Relaxed structures: Pnma SrCO3(001) on I4/mmm Ba2PbO4(112)

3 cells of SrCO3(001) on 2 of Ba2PbO4(112), with [100] along [1-10]; the film is strained by +3.1% and −4.8% in the plane and +1.8% along its normal. The learned potential PET-MAD placed the film on the substrate, for up to three pairs of terminations. DFT then relaxed up to 6 Å on each side of the interface, with the rest of the substrate held and the rest of the film rigid, and the same atoms of each slab alone.

The strained slab of Pnma SrCO3(001) alone (30 C, 90 O and 30 Sr atoms), relaxed in r2SCAN+rVV10:
150
Lattice="6.0957 0 0 0 14.5802 0 0 0 33.6" pbc="T T F"
O 0.568 2.433 6.905
O 0.568 7.293 6.905
O 0.568 12.153 6.905
Sr 5.777 4.857 7.062
Sr 5.777 9.717 7.062
Sr 5.777 14.578 7.062
O 3.85 1.314 7.697
O 3.847 3.549 7.716
O 3.85 6.175 7.697
O 3.847 8.409 7.716
O 3.85 11.035 7.697
O 3.847 13.269 7.716
C 0.752 2.428 8.174
C 0.751 7.288 8.174
C 0.752 12.148 8.174
C 3.83 2.426 8.32
C 3.83 7.286 8.32
C 3.83 12.146 8.32
O 0.802 1.319 8.826
O 0.796 3.531 8.839
O 0.802 6.179 8.826
O 0.796 8.392 8.839
O 0.802 11.039 8.826
O 0.796 13.252 8.839
O 3.757 2.416 9.623
O 3.757 7.276 9.623
O 3.757 12.136 9.623
Sr 2.817 -0.001 9.718
Sr 2.817 4.859 9.718
Sr 2.817 9.719 9.718
Sr 5.89 2.417 11.06
Sr 5.89 7.277 11.06
Sr 5.89 12.137 11.06
O 4.952 4.821 11.161
O 4.952 9.681 11.161
O 4.952 14.541 11.161
O 2.092 3.748 11.935
O 2.092 8.608 11.935
O 2.092 13.468 11.935
O 1.607 1.044 11.965
O 1.607 5.904 11.965
O 1.607 10.765 11.965
C 4.892 4.822 12.45
C 4.892 9.682 12.45
C 4.892 14.542 12.45
C 1.846 4.822 12.601
C 1.846 9.682 12.601
C 1.846 14.542 12.601
O 4.659 1.046 13.084
O 5.133 3.745 13.114
O 4.659 5.906 13.084
O 5.133 8.605 13.114
O 4.659 10.766 13.084
O 5.133 13.465 13.114
O 1.893 4.815 13.895
O 1.893 9.675 13.895
O 1.893 14.535 13.895
Sr 2.843 2.406 13.994
Sr 2.843 7.266 13.994
Sr 2.843 12.127 13.994
Sr 5.859 4.829 15.33
Sr 5.859 9.689 15.33
Sr 5.859 14.549 15.33
O 0.714 2.422 15.43
O 0.714 7.282 15.43
O 0.714 12.142 15.43
O 4.052 1.335 16.242
O 3.555 3.493 16.211
O 4.052 6.195 16.242
O 3.555 8.353 16.211
O 4.052 11.055 16.242
O 3.555 13.213 16.211
C 0.76 2.418 16.727
C 0.76 7.278 16.727
C 0.76 12.138 16.727
C 3.811 2.418 16.875
C 3.811 7.278 16.875
C 3.811 12.138 16.875
O 0.998 1.332 17.36
O 0.515 3.492 17.392
O 0.998 6.192 17.36
O 0.515 8.352 17.392
O 0.998 11.052 17.36
O 0.515 13.212 17.392
O 3.761 2.424 18.169
O 3.761 7.284 18.169
O 3.761 12.144 18.169
Sr 2.81 4.832 18.272
Sr 2.81 9.692 18.272
Sr 2.81 14.552 18.272
Sr 5.89 2.411 19.607
Sr 5.89 7.271 19.607
Sr 5.89 12.131 19.607
O 4.942 4.817 19.707
O 4.942 9.678 19.707
O 4.942 14.538 19.707
O 1.607 1.044 20.518
O 2.092 3.748 20.489
O 1.607 5.904 20.518
O 2.092 8.608 20.489
O 1.607 10.765 20.518
O 2.092 13.468 20.489
C 4.892 4.822 21.004
C 4.892 9.682 21.004
C 4.892 14.542 21.004
C 1.846 4.822 21.155
C 1.846 9.682 21.155
C 1.846 14.542 21.155
O 4.659 1.046 21.638
O 4.659 5.906 21.638
O 4.659 10.766 21.638
O 5.133 3.745 21.667
O 5.133 8.605 21.667
O 5.133 13.465 21.667
O 1.907 4.82 22.442
O 1.907 9.68 22.442
O 1.907 14.54 22.442
Sr 2.844 2.419 22.536
Sr 2.844 7.279 22.536
Sr 2.844 12.139 22.536
Sr 5.867 4.853 23.88
Sr 5.867 9.713 23.88
Sr 5.867 14.573 23.88
O 0.711 2.411 23.987
O 0.711 7.271 23.987
O 0.711 12.131 23.987
O 3.858 1.315 24.785
O 3.845 3.521 24.771
O 3.858 6.175 24.785
O 3.845 8.381 24.771
O 3.858 11.035 24.785
O 3.845 13.241 24.771
C 0.777 2.422 25.291
C 0.777 7.282 25.291
C 0.777 12.142 25.291
C 3.799 2.421 25.436
C 3.799 7.281 25.436
C 3.799 12.141 25.436
O 0.794 1.313 25.916
O 0.786 3.544 25.895
O 0.794 6.173 25.916
O 0.786 8.404 25.895
O 0.794 11.033 25.916
O 0.786 13.265 25.895
Sr 2.72 4.853 26.526
Sr 2.72 9.713 26.526
Sr 2.72 14.573 26.526
O 3.604 2.427 26.704
O 3.604 7.287 26.704
O 3.604 12.147 26.704
